Relaxed structures from a DFT study of one added water molecule (whole or as two hydroxyls) in amorphous In-Ga oxide (In:Ga = 3:1)

They can include metastable forms and reference structures, such as a clean host or a free molecule. Learned potentials proposed many of the starting structures, and made any amorphous part.

A periodic cell (Ga18H2In54O109), relaxed in r2SCAN:
183
Lattice="13.2113 0 0 0 13.2113 0 0 0 13.2113" pbc="T T T"
In 5.349 2.577 0.06
In 6.202 7.561 0.175
O 12.343 11.534 0.195
O 1.746 12.131 0.172
O 11.626 1.132 0.41
H 3.218 4.642 0.363
O 1.011 1.521 0.594
O 9.565 3.625 0.638
O 2.601 3.894 0.606
O 12.113 8.775 0.579
In 8.492 9.958 0.635
In 7.858 0.38 0.708
In 5.428 11.161 0.756
O 7.542 5.955 0.975
O 1.609 7.008 1.122
O 12.229 5.498 1.156
In 0.678 10.597 1.242
In 2.721 0.392 1.272
In 3.256 8.376 1.404
In 10.861 12.377 1.373
O 5.697 3.917 1.554
O 7.323 11.669 1.574
Ga 12.854 1.739 1.846
O 7.556 8.42 1.81
O 6.664 1.576 1.947
O 10.154 7.076 1.95
O 5.049 7.212 2.001
O 4.734 9.798 2.088
O 4.407 12.522 2.097
O 9.287 0.191 2.247
Ga 0.347 6.241 2.209
O 9.8 10.553 2.244
In 10.699 4.606 2.287
Ga 2.583 3.53 2.417
Ga 5.084 5.422 2.41
Ga 8.415 6.687 2.47
In 11.183 8.961 2.577
O 2.16 9.911 2.593
O 3.577 1.92 2.708
O 12.203 0.188 2.818
O 11.626 2.788 2.795
In 7.232 3.373 3.028
O 3.394 5.032 3.041
O 12.732 10.409 3.042
O 1.05 2.628 3.083
O 8.815 4.823 3.165
O 12.814 7.663 3.186
O 1.774 12.774 3.191
In 6.145 8.852 3.325
Ga 8.485 11.806 3.305
In 5.436 0.653 3.404
In 3.399 11.309 3.623
O 0.819 5.269 3.718
O 6.163 5.021 3.887
In 10.589 1.104 4.035
In 1.045 8.961 4.148
O 8.162 7.287 4.214
O 2.884 7.897 4.24
In 13.185 12.083 4.183
In 2.305 1.289 4.323
O 8.797 2.334 4.266
O 7.077 12.747 4.332
O 11.28 5.059 4.404
O 7.837 10.107 4.425
O 9.864 12.295 4.467
In 12.969 3.613 4.594
O 10.698 8.674 4.638
O 5.981 2.247 4.77
In 2.533 5.881 4.823
O 4.889 10.441 4.779
O 3.91 0.039 4.937
In 11.879 6.966 5.025
O 5.706 7.766 4.999
Ga 8.934 8.709 5.09
O 1.371 10.819 5.249
In 9.686 3.958 5.399
O 3.074 3.858 5.54
In 6.865 6.16 5.515
O 11.396 2.522 5.563
In 7.678 1.204 5.735
O 0.513 7.642 5.738
O 12.126 12.988 5.682
O 1.106 1.981 5.812
Ga 4.827 3.279 5.795
In 4.142 8.693 5.843
In 6.653 11.133 5.913
O 8.699 5.529 6.494
In 10.277 12.041 6.453
O 0.517 4.482 6.562
O 5.822 4.564 6.624
O 3.228 6.703 6.738
O 9.399 0.635 6.792
O 8.906 8.395 6.933
O 6.321 13.081 6.932
In 4.261 0.127 7.044
O 8.443 2.905 7.005
O 11.329 6.365 6.975
In 12.702 1.241 7.052
Ga 1.957 3.283 7.104
O 4.152 2.161 7.208
O 5.658 9.793 7.331
In 1.369 10.978 7.33
O 2.964 9.373 7.402
O 8.31 11.24 7.418
In 1.541 7.864 7.504
Ga 12.654 5.358 7.747
O 6.371 6.828 7.698
Ga 9.68 6.849 7.695
O 11.236 10.903 7.806
O 3.192 11.859 7.86
In 4.58 5.695 8.019
In 7.605 4.481 8.145
O 0.435 12.708 8.188
Ga 9.575 1.85 8.257
O 0.32 9.423 8.331
O 1.02 2.149 8.414
Ga 6.479 8.483 8.394
O 11.397 1.851 8.544
O 2.955 4.245 8.491
In 9.561 9.842 8.556
O 0.549 6.52 8.749
Ga 4.146 10.369 8.7
In 7.215 12.613 8.815
O 11.88 4.536 9.138
O 8.881 5.942 9.167
O 10.47 7.954 9.209
In 4.396 2.689 9.304
O 5.852 4.324 9.28
Ga 1.541 0.431 9.509
O 8.805 0.642 9.49
O 5.34 11.663 9.492
O 8.797 3.246 9.58
O 7.824 9.03 9.583
In 12.431 11.378 9.602
O 3.338 0.858 9.732
O 6.04 1.281 9.69
In 12.514 8.076 9.755
O 5.21 8.85 9.751
In 12.783 2.811 10.003
O 4.038 6.366 9.998
In 2.027 5.524 10.082
O 2.989 9.794 10.125
In 10.213 4.615 10.324
O 10.37 10.678 10.327
O 1.153 12.107 10.617
In 8.701 7.466 10.782
Ga 3.679 8.133 10.809
O 7.646 11.897 10.777
In 7.647 1.985 10.877
In 6.348 10.293 10.866
O 11.711 12.95 10.871
O 0.836 1.432 11.008
O 1.079 4.047 11.034
O 1.911 7.389 11.002
O 12.86 9.703 11.028
In 9.654 12.575 11.038
In 4.84 0.091 11.073
In 5.503 5.163 11.206
O 4.233 3.355 11.348
O 11.226 3.149 11.423
O 6.853 6.773 11.53
O 12.273 6.937 11.559
In 2.432 10.921 11.738
O 9.534 5.745 11.977
In 2.222 2.666 12.105
O 7.048 3.728 12.1
O 4.525 11.505 12.132
In 11.179 10.051 12.222
In 0.014 0.007 12.334
O 9.082 1.173 12.32
O 6.392 0.904 12.42
O 9.58 8.556 12.453
In 0.661 7.836 12.587
O 4.256 8.205 12.606
O 3.712 1.234 12.816
Ga 10.471 2.321 12.839
H 4.008 6.447 12.823
O 6.666 9.693 12.813
O 9.659 11.542 12.949
Ga 8.283 4.755 13.043
O 4.477 5.611 13.014
O 1.856 9.454 13.141
In 10.956 6.918 13.193

A periodic cell (Ga18H2In54O109), relaxed in HSE06:
183
Lattice="13.2113 0 0 0 13.2113 0 0 0 13.2113" pbc="T T T"
In 5.331 2.626 0.006
In 6.21 7.57 0.167
O 12.354 11.535 0.209
O 1.757 12.123 0.2
O 11.627 1.126 0.407
H 3.193 4.64 0.352
O 1.012 1.503 0.611
O 9.583 3.633 0.605
O 2.581 3.897 0.601
O 12.11 8.787 0.573
In 8.493 9.962 0.632
In 7.842 0.415 0.733
In 5.44 11.163 0.765
O 7.548 5.969 0.948
O 1.604 7.023 1.136
O 12.215 5.524 1.176
In 2.733 0.391 1.273
In 0.687 10.597 1.25
In 3.262 8.381 1.384
In 10.861 12.373 1.36
O 5.699 3.9 1.539
O 7.329 11.691 1.55
Ga 12.852 1.722 1.848
O 7.54 8.43 1.794
O 10.142 7.119 1.923
O 6.692 1.579 2.011
O 5.038 7.195 1.978
O 4.748 9.785 2.076
O 4.41 12.519 2.114
O 9.299 0.187 2.238
Ga 0.343 6.254 2.225
O 9.794 10.561 2.249
In 10.702 4.59 2.273
Ga 2.58 3.514 2.408
Ga 5.084 5.407 2.393
Ga 8.421 6.686 2.449
In 11.188 8.969 2.569
O 2.17 9.899 2.6
O 3.556 1.908 2.715
O 12.192 0.183 2.828
O 11.623 2.783 2.774
In 7.237 3.382 3.031
O 3.405 5.003 3.048
O 12.741 10.41 3.04
O 1.042 2.638 3.095
O 8.821 4.827 3.109
O 12.812 7.672 3.194
O 1.77 12.766 3.212
In 6.142 8.829 3.314
Ga 8.497 11.814 3.309
In 5.437 0.655 3.417
In 3.398 11.308 3.618
O 0.822 5.284 3.737
O 6.18 5.025 3.861
In 10.576 1.123 3.995
O 8.13 7.292 4.189
In 1.042 8.962 4.159
In 13.18 12.075 4.19
In 2.291 1.282 4.32
O 8.799 2.355 4.278
O 2.86 7.888 4.287
O 7.081 12.742 4.338
O 11.274 5.051 4.399
O 7.832 10.104 4.429
O 9.858 12.334 4.483
In 12.968 3.62 4.596
O 10.678 8.645 4.609
O 5.981 2.235 4.797
In 2.56 5.862 4.817
O 4.872 10.448 4.787
O 3.906 0.054 4.931
In 11.868 6.962 5.019
O 5.684 7.761 4.985
Ga 8.923 8.696 5.075
O 1.352 10.811 5.266
In 9.703 3.947 5.421
O 11.401 2.504 5.531
In 6.85 6.158 5.501
O 3.084 3.851 5.57
In 7.685 1.199 5.73
O 12.157 12.954 5.719
O 1.117 1.973 5.82
Ga 4.827 3.254 5.831
O 0.458 7.687 5.751
In 4.14 8.702 5.844
In 6.661 11.123 5.915
O 8.681 5.522 6.473
In 10.283 12.061 6.46
O 0.494 4.464 6.578
O 5.818 4.568 6.615
O 3.208 6.686 6.741
O 9.362 0.619 6.823
O 8.922 8.389 6.917
O 6.326 13.063 6.935
In 4.274 0.107 7.013
O 8.467 2.91 7.01
O 11.312 6.33 6.959
In 12.72 1.226 7.056
Ga 1.943 3.287 7.114
O 4.183 2.13 7.236
O 5.661 9.795 7.329
In 1.379 10.975 7.339
O 2.974 9.361 7.413
O 8.308 11.232 7.426
In 1.533 7.867 7.478
O 6.347 6.837 7.681
Ga 9.678 6.847 7.686
Ga 12.649 5.365 7.759
O 11.219 10.92 7.816
O 3.206 11.86 7.855
In 4.573 5.69 8.007
In 7.607 4.477 8.133
O 0.45 12.691 8.223
Ga 9.574 1.842 8.268
O 0.337 9.42 8.325
O 1.016 2.138 8.42
Ga 6.468 8.481 8.393
O 11.402 1.858 8.521
O 2.961 4.233 8.495
In 9.562 9.839 8.551
O 0.551 6.534 8.744
Ga 4.151 10.374 8.71
In 7.222 12.608 8.815
O 11.886 4.545 9.156
O 8.885 5.936 9.152
O 10.478 7.953 9.193
In 4.402 2.68 9.312
O 5.852 4.327 9.264
Ga 1.543 0.431 9.54
O 8.801 0.642 9.508
O 5.349 11.658 9.509
O 8.789 3.242 9.581
O 7.827 9.012 9.571
In 12.412 11.393 9.603
O 6.042 1.277 9.717
In 12.514 8.094 9.747
O 3.329 0.874 9.793
O 5.216 8.858 9.757
In 12.785 2.816 9.997
O 4.036 6.37 9.981
In 2.031 5.532 10.073
O 3.01 9.807 10.154
In 10.205 4.6 10.313
O 10.348 10.678 10.323
O 1.158 12.122 10.661
In 8.706 7.462 10.774
Ga 3.681 8.134 10.812
O 7.645 11.897 10.772
In 7.652 1.982 10.885
In 6.37 10.288 10.856
O 11.7 12.929 10.89
O 0.812 1.441 11.022
O 1.108 4.039 11.009
O 1.924 7.376 11.017
O 12.833 9.73 10.992
In 9.644 12.561 11.046
In 4.851 0.095 11.087
In 5.51 5.179 11.182
O 4.248 3.36 11.344
O 11.215 3.13 11.399
O 6.858 6.78 11.525
O 12.285 6.98 11.567
In 2.444 10.935 11.755
O 9.55 5.752 11.955
In 2.219 2.661 12.1
O 7.062 3.745 12.078
In 11.182 10.053 12.213
O 4.518 11.54 12.166
O 9.072 1.161 12.334
In 0.015 13.208 12.339
O 6.386 0.941 12.446
O 9.581 8.559 12.436
In 0.676 7.829 12.596
O 4.261 8.187 12.608
O 3.704 1.264 12.833
Ga 10.474 2.309 12.825
H 4.03 6.447 12.814
O 6.669 9.704 12.802
O 9.681 11.513 12.946
Ga 8.296 4.766 13.025
O 4.467 5.593 12.979
O 1.849 9.457 13.137
In 10.957 6.94 13.186

A periodic cell (Ga18H2In54O109), relaxed in r2SCAN:
183
Lattice="13.2113 0 0 0 13.2113 0 0 0 13.2113" pbc="T T T"
H 3.627 4.897 0.018
In 5.194 2.593 0.061
O 1.743 12.084 0.15
In 6.243 7.598 0.179
O 12.344 11.523 0.187
O 11.62 1.125 0.389
O 2.993 3.679 0.519
O 1.005 1.476 0.565
O 9.55 3.608 0.619
O 12.126 8.772 0.566
In 8.492 9.968 0.613
In 7.813 0.404 0.695
In 5.409 11.142 0.749
O 7.588 6.003 0.922
O 12.224 5.479 1.143
O 1.61 6.962 1.112
In 2.724 0.344 1.244
In 0.676 10.555 1.217
In 10.849 12.387 1.337
In 3.253 8.324 1.444
O 5.802 3.97 1.461
O 7.31 11.67 1.54
Ga 12.86 1.725 1.823
O 7.571 8.434 1.81
O 5.053 7.121 1.931
O 10.167 7.081 1.941
O 6.623 1.557 1.964
O 4.777 9.697 2.009
O 4.38 12.456 2.115
O 9.268 0.19 2.22
Ga 0.331 6.23 2.205
O 9.793 10.561 2.23
Ga 2.636 3.464 2.279
In 10.689 4.587 2.268
Ga 5.093 5.365 2.432
Ga 8.428 6.69 2.449
In 11.176 8.966 2.564
O 2.178 9.919 2.582
O 3.612 1.858 2.688
O 12.187 0.183 2.797
O 11.637 2.779 2.778
O 1.077 2.652 3.013
In 7.245 3.338 2.997
O 3.379 4.972 2.992
O 12.741 10.397 3.035
O 8.798 4.822 3.126
O 12.805 7.664 3.158
O 1.751 12.807 3.179
In 6.162 8.86 3.326
Ga 8.485 11.805 3.278
In 5.42 0.605 3.409
In 3.328 11.335 3.703
O 0.772 5.305 3.752
O 6.139 4.935 3.907
In 10.585 1.095 4.012
In 1.038 8.956 4.117
O 8.8 2.324 4.247
O 8.143 7.275 4.197
O 2.861 7.852 4.174
In 13.183 12.087 4.155
In 2.317 1.322 4.303
O 7.074 12.715 4.32
O 11.263 5.041 4.381
O 7.83 10.084 4.422
O 9.854 12.295 4.45
In 12.971 3.598 4.562
O 10.688 8.653 4.619
O 4.889 10.4 4.731
O 5.984 2.2 4.763
In 2.55 5.828 4.77
O 5.651 7.688 4.923
O 3.881 0.018 4.957
In 11.885 6.945 4.997
Ga 8.931 8.688 5.081
O 1.421 10.834 5.207
In 9.691 3.938 5.393
O 11.395 2.504 5.541
O 3.074 3.812 5.505
In 6.861 6.133 5.491
In 7.677 1.182 5.719
O 0.46 7.726 5.735
O 12.125 12.96 5.67
O 1.071 1.991 5.762
Ga 4.839 3.254 5.763
In 4.128 8.652 5.798
In 6.645 11.117 5.902
In 10.271 12.021 6.435
O 0.513 4.481 6.542
O 8.697 5.513 6.473
O 5.82 4.544 6.597
O 3.205 6.666 6.683
O 9.39 0.612 6.785
O 11.322 6.338 6.947
O 8.897 8.373 6.923
O 6.312 13.058 6.918
In 12.694 1.225 7.027
O 8.451 2.886 6.981
In 4.252 0.115 7.085
Ga 1.942 3.276 7.076
O 4.163 2.149 7.18
O 5.656 9.754 7.292
In 1.368 10.95 7.299
O 2.965 9.323 7.371
O 8.307 11.218 7.408
In 1.528 7.837 7.478
Ga 12.644 5.338 7.732
O 6.36 6.812 7.658
Ga 9.682 6.831 7.681
O 11.236 10.881 7.782
O 3.201 11.793 7.813
In 4.568 5.672 7.968
In 7.612 4.46 8.113
Ga 9.57 1.83 8.248
O 0.442 12.688 8.159
O 0.33 9.418 8.329
O 1.013 2.136 8.378
Ga 6.487 8.46 8.368
O 11.395 1.829 8.526
O 2.945 4.227 8.459
In 9.564 9.821 8.541
O 0.542 6.501 8.731
Ga 4.149 10.329 8.671
In 7.214 12.6 8.802
O 11.873 4.516 9.122
O 5.852 4.292 9.218
O 8.87 5.929 9.15
O 10.477 7.932 9.19
In 4.397 2.659 9.263
Ga 1.544 0.405 9.477
O 8.802 0.627 9.483
O 5.338 11.635 9.457
O 3.356 0.796 9.617
O 8.791 3.225 9.558
O 7.825 9.006 9.567
In 12.436 11.354 9.577
O 6.04 1.247 9.669
In 12.519 8.059 9.746
O 5.215 8.825 9.724
O 4.045 6.337 9.949
In 12.777 2.788 9.983
In 2.03 5.491 10.056
O 2.996 9.757 10.108
In 10.202 4.594 10.307
O 10.371 10.661 10.308
O 1.163 12.084 10.594
In 8.69 7.445 10.774
Ga 3.686 8.092 10.772
In 6.339 10.283 10.842
O 7.633 11.892 10.775
In 7.623 1.98 10.873
O 11.715 12.925 10.851
O 0.845 1.409 10.97
O 1.069 4.031 11.027
O 1.914 7.356 10.972
O 12.868 9.688 11.016
In 9.651 12.56 11.019
In 4.829 0.074 11.059
In 5.538 5.13 11.125
O 4.248 3.321 11.285
O 11.219 3.127 11.402
O 6.82 6.761 11.519
O 12.279 6.924 11.553
In 2.432 10.885 11.717
O 7.051 3.755 12.039
O 9.537 5.736 11.955
In 2.206 2.644 12.098
O 4.541 11.457 12.101
In 11.185 10.038 12.205
O 9.065 1.154 12.307
In 0.024 13.191 12.308
O 6.353 0.955 12.423
O 9.578 8.544 12.438
In 0.679 7.801 12.573
O 4.245 8.064 12.585
O 3.675 1.115 12.718
Ga 10.457 2.304 12.818
O 4.298 5.59 12.842
H 3.988 6.549 12.775
O 6.67 9.674 12.785
O 9.671 11.521 12.921
Ga 8.271 4.744 13.022
O 1.882 9.408 13.134
In 10.954 6.911 13.18

A periodic cell (Ga18H2In54O109), relaxed in HSE06:
183
Lattice="13.2113 0 0 0 13.2113 0 0 0 13.2113" pbc="T T T"
In 5.169 2.634 0.015
In 6.247 7.608 0.175
O 12.355 11.524 0.199
O 1.758 12.071 0.179
O 11.617 1.121 0.389
O 2.953 3.693 0.515
O 1.003 1.452 0.576
O 9.568 3.619 0.584
O 12.124 8.787 0.559
In 8.493 9.97 0.614
In 7.801 0.435 0.719
In 5.421 11.146 0.761
O 7.59 6.013 0.902
O 1.607 6.976 1.124
In 2.733 0.339 1.245
O 12.211 5.505 1.157
In 0.682 10.549 1.221
In 10.85 12.383 1.324
In 3.261 8.332 1.413
O 5.788 3.948 1.451
O 7.317 11.691 1.52
Ga 12.858 1.706 1.824
O 7.555 8.444 1.802
O 5.032 7.102 1.901
O 10.155 7.126 1.912
O 6.663 1.559 2.033
O 4.792 9.684 1.993
O 4.384 12.454 2.131
O 9.281 0.187 2.213
Ga 0.329 6.238 2.216
O 9.79 10.569 2.237
Ga 2.632 3.452 2.275
In 10.696 4.573 2.252
Ga 5.09 5.353 2.419
Ga 8.434 6.69 2.432
In 11.183 8.971 2.556
O 2.186 9.899 2.585
O 3.591 1.843 2.692
O 12.177 0.177 2.808
O 11.635 2.775 2.757
O 1.069 2.648 3.019
In 7.255 3.354 2.995
O 3.395 4.938 3.016
O 12.752 10.394 3.033
O 8.812 4.826 3.069
O 12.805 7.667 3.166
O 1.744 12.792 3.196
In 6.162 8.859 3.324
Ga 8.499 11.817 3.284
In 5.421 0.609 3.42
In 3.324 11.329 3.699
O 0.783 5.3 3.754
O 6.171 4.951 3.873
In 10.565 1.117 3.964
In 1.041 8.949 4.125
O 8.129 7.272 4.179
O 2.846 7.843 4.226
In 13.175 12.074 4.162
In 2.298 1.308 4.295
O 8.799 2.347 4.259
O 7.079 12.711 4.326
O 11.262 5.03 4.38
O 7.829 10.08 4.427
O 9.853 12.334 4.467
In 12.97 3.597 4.561
O 10.677 8.63 4.594
O 4.878 10.403 4.733
O 5.976 2.186 4.795
In 2.564 5.812 4.772
O 3.872 0.024 4.945
O 5.648 7.694 4.915
In 11.874 6.941 4.993
Ga 8.927 8.675 5.069
O 1.413 10.821 5.218
In 9.71 3.926 5.415
O 11.399 2.478 5.507
O 3.08 3.807 5.544
In 6.852 6.134 5.479
In 7.682 1.179 5.715
O 0.427 7.738 5.736
O 12.166 12.912 5.716
O 1.077 1.985 5.763
Ga 4.833 3.228 5.805
In 4.133 8.656 5.801
In 6.659 11.107 5.908
In 10.278 12.043 6.444
O 8.684 5.504 6.457
O 0.489 4.462 6.556
O 5.815 4.549 6.584
O 3.193 6.651 6.689
O 9.352 0.597 6.815
O 11.309 6.313 6.935
O 8.915 8.37 6.909
O 6.317 13.04 6.922
In 4.265 0.091 7.042
In 12.712 1.21 7.028
O 8.474 2.89 6.986
Ga 1.926 3.28 7.086
O 4.189 2.114 7.212
O 5.661 9.758 7.292
In 1.377 10.947 7.306
O 2.978 9.315 7.377
O 8.305 11.213 7.419
In 1.525 7.838 7.45
O 6.338 6.821 7.643
Ga 12.64 5.347 7.742
Ga 9.682 6.832 7.676
O 11.216 10.899 7.797
O 3.208 11.802 7.814
In 4.565 5.665 7.959
In 7.615 4.456 8.102
O 0.455 12.669 8.198
Ga 9.568 1.821 8.261
O 0.345 9.406 8.306
O 1.008 2.123 8.379
Ga 6.475 8.459 8.368
O 11.399 1.833 8.502
O 2.951 4.215 8.465
In 9.56 9.82 8.54
O 0.546 6.514 8.724
Ga 4.152 10.336 8.679
In 7.214 12.598 8.807
O 11.875 4.523 9.135
O 8.874 5.924 9.138
O 5.854 4.29 9.201
O 10.485 7.934 9.175
In 4.399 2.647 9.276
Ga 1.545 0.403 9.511
O 8.793 0.628 9.502
O 5.343 11.631 9.473
O 8.784 3.222 9.558
O 7.825 8.988 9.557
In 12.41 11.377 9.578
O 3.343 0.816 9.691
O 6.039 1.244 9.703
In 12.52 8.078 9.731
O 5.22 8.834 9.73
O 4.048 6.34 9.933
In 12.777 2.794 9.973
In 2.039 5.496 10.045
O 3.014 9.77 10.132
In 10.194 4.582 10.297
O 10.34 10.666 10.307
O 1.166 12.099 10.643
In 8.691 7.444 10.768
Ga 3.688 8.094 10.77
In 6.351 10.283 10.838
O 7.627 11.892 10.774
In 7.625 1.982 10.884
O 11.699 12.908 10.873
O 0.815 1.419 10.984
O 1.093 4.024 11
O 1.929 7.342 10.983
O 12.833 9.722 10.968
In 9.636 12.549 11.029
In 4.834 0.084 11.082
In 5.552 5.141 11.099
O 4.264 3.333 11.286
O 11.207 3.11 11.378
O 6.824 6.766 11.518
O 12.291 6.971 11.558
In 2.446 10.899 11.733
O 9.554 5.747 11.933
O 7.069 3.778 12.014
In 2.19 2.641 12.103
O 4.541 11.487 12.131
In 11.187 10.041 12.193
O 9.054 1.146 12.321
In 0.024 13.178 12.312
O 9.579 8.549 12.423
O 6.347 0.994 12.454
In 0.697 7.785 12.578
O 4.251 8.059 12.581
O 3.668 1.14 12.733
Ga 10.459 2.294 12.804
O 4.283 5.587 12.799
H 4 6.55 12.761
O 6.676 9.682 12.778
O 9.689 11.498 12.923
Ga 8.285 4.76 13.004
O 1.87 9.409 13.123
H 3.613 4.919 13.193
In 10.955 6.937 13.171
